Relaxed crystal structures

Cs2SnO3 (Cmc21), relaxed in r2SCAN:
{"group": "Cmc2_1", "cell": {"a": 13.431, "b": 7.481, "c": 6.081}, "sites": [["Cs", "8b", 0.1627, 0.3282, 0.02], ["Sn", "4a", 0, 0.1525, 0.5421], ["O", "8b", 0.1242, 0.2786, 0.5073], ["O", "4a", 0, 0.0685, 0.8572]]}

LiCu3Sn2O6 (C2/m), relaxed in r2SCAN:
{"group": "C2/m", "cell": {"a": 5.453, "b": 9.448, "c": 6.076, "beta": 107.65}, "sites": [["Li", "2a", 0, 0, 0], ["Sn", "4g", 0, 0.3334, 0], ["Cu", "2d", 0, 0.5, 0.5], ["Cu", "4h", 0, 0.1759, 0.5], ["O", "4i", 0.4103, 0, 0.183], ["O", "8j", 0.3878, 0.3259, 0.1829]]}

K3NaSn2O6 (C2/m), relaxed in r2SCAN:
{"group": "C2/m", "cell": {"a": 5.656, "b": 9.799, "c": 6.407, "beta": 107.14}, "sites": [["Na", "2a", 0, 0, 0], ["Sn", "4g", 0, 0.333, 0], ["K", "2d", 0, 0.5, 0.5], ["K", "4h", 0, 0.1558, 0.5], ["O", "4i", 0.6916, 0, 0.1829], ["O", "8j", 0.2488, 0.1862, 0.1868]]}

PbSnO3 (R-3), relaxed in r2SCAN:
{"group": "R-3", "cell": {"a": 5.431, "c": 20.451}, "sites": [["Pb", "6c", 0, 0, 0.1095], ["Sn", "6c", 0, 0, 0.3337], ["O", "18f", 0.3623, 0.0007, 0.0549]]}

Sr3SnO4(O2) (P21/c), relaxed in r2SCAN:
{"group": "P2_1/c", "cell": {"a": 8.833, "b": 6.006, "c": 5.634, "beta": 89.34}, "sites": [["Sn", "2a", 0, 0, 0], ["Sr", "2b", 0.5, 0, 0], ["Sr", "4e", 0.2115, 0.022, 0.5098], ["O", "4e", 0.2279, 0.0549, -0.0137], ["O", "4e", 0.9725, 0.277, 0.2221], ["O", "4e", 0.5142, 0.1078, 0.5573]]}

Sn2Mo3O8 (R3m), relaxed in r2SCAN:
{"group": "R3m", "cell": {"a": 5.705, "c": 21.692}, "sites": [["Mo", "9b", 0.482, 0.518, 0], ["Sn", "3a", 0, 0, 0.108], ["Sn", "3a", 0, 0, 0.8832], ["O", "3a", 0, 0, 0.3989], ["O", "3a", 0, 0, 0.6214], ["O", "9b", 0.8326, 0.1674, 0.0481], ["O", "9b", 0.1687, 0.8313, 0.9431]]}

Ca3PbSn4O12 (Pm), relaxed in r2SCAN:
{"group": "Pm", "cell": {"a": 5.583, "b": 7.964, "c": 5.704, "beta": 90.29}, "sites": [["Pb", "1a", 0.9916, 0, 0.0187], ["Ca", "1a", 0.514, 0, 0.5482], ["Ca", "1b", 0.012, 0.5, 0.9416], ["Ca", "1b", 0.4892, 0.5, 0.4537], ["Sn", "2c", -0.0005, 0.2522, 0.4931], ["Sn", "2c", 0.4994, 0.254, 0.001], ["O", "1a", 0.0973, 0, 0.4958], ["O", "1a", 0.4268, 0, 0.96], ["O", "1b", 0.9012, 0.5, 0.5312], ["O", "1b", 0.6032, 0.5, 0.0389], ["O", "2c", 0.6899, 0.2045, 0.3047], ["O", "2c", 0.7915, 0.2108, 0.7881], ["O", "2c", 0.293, 0.3051, 0.7076], ["O", "2c", 0.2026, 0.3073, 0.204]]}

NaCu3HfSnO6 (C2), relaxed in r2SCAN:
{"group": "C2", "cell": {"a": 5.667, "b": 9.83, "c": 6.108, "beta": 108.54}, "sites": [["Na", "2a", 0, 0, 0], ["Sn", "2a", 0, 0.3337, 0], ["Hf", "2a", 0, 0.6662, 0], ["Cu", "2b", 0, 0.4943, 0.5], ["Cu", "2b", 0, 0.1905, 0.5], ["Cu", "2b", 0, 0.814, 0.5], ["O", "4c", 0.4391, -0.0015, 0.1873], ["O", "4c", 0.3751, 0.3137, 0.1854], ["O", "4c", 0.379, 0.6879, 0.1854]]}

K2NaTlSn2O6 (Cm), relaxed in r2SCAN:
{"group": "Cm", "cell": {"a": 5.664, "b": 9.843, "c": 6.72, "beta": 107.72}, "sites": [["Na", "2a", 0, 0, 0], ["Sn", "4b", -0.0124, 0.3332, -0.0059], ["Tl", "2a", 0.5508, 0, 0.5648], ["K", "4b", 0.0107, 0.1601, 0.4699], ["O", "2a", 0.6818, 0, 0.1584], ["O", "2a", 0.2971, 0, 0.8067], ["O", "4b", 0.2362, 0.1883, 0.1649], ["O", "4b", 0.734, 0.1874, 0.8104]]}

NaCu3Sn2O6 (C2/m), relaxed in HSEsol:
{"group": "C2/m", "cell": {"a": 5.561, "b": 9.646, "c": 6.083, "beta": 108.33}, "sites": [["Na", "2a", 0, 0, 0], ["Sn", "4g", 0, 0.3337, 0], ["Cu", "2d", 0, 0.5, 0.5], ["Cu", "4h", 0, 0.1866, 0.5], ["O", "4i", 0.437, 0, 0.1868], ["O", "8j", 0.3785, 0.314, 0.1855]]}
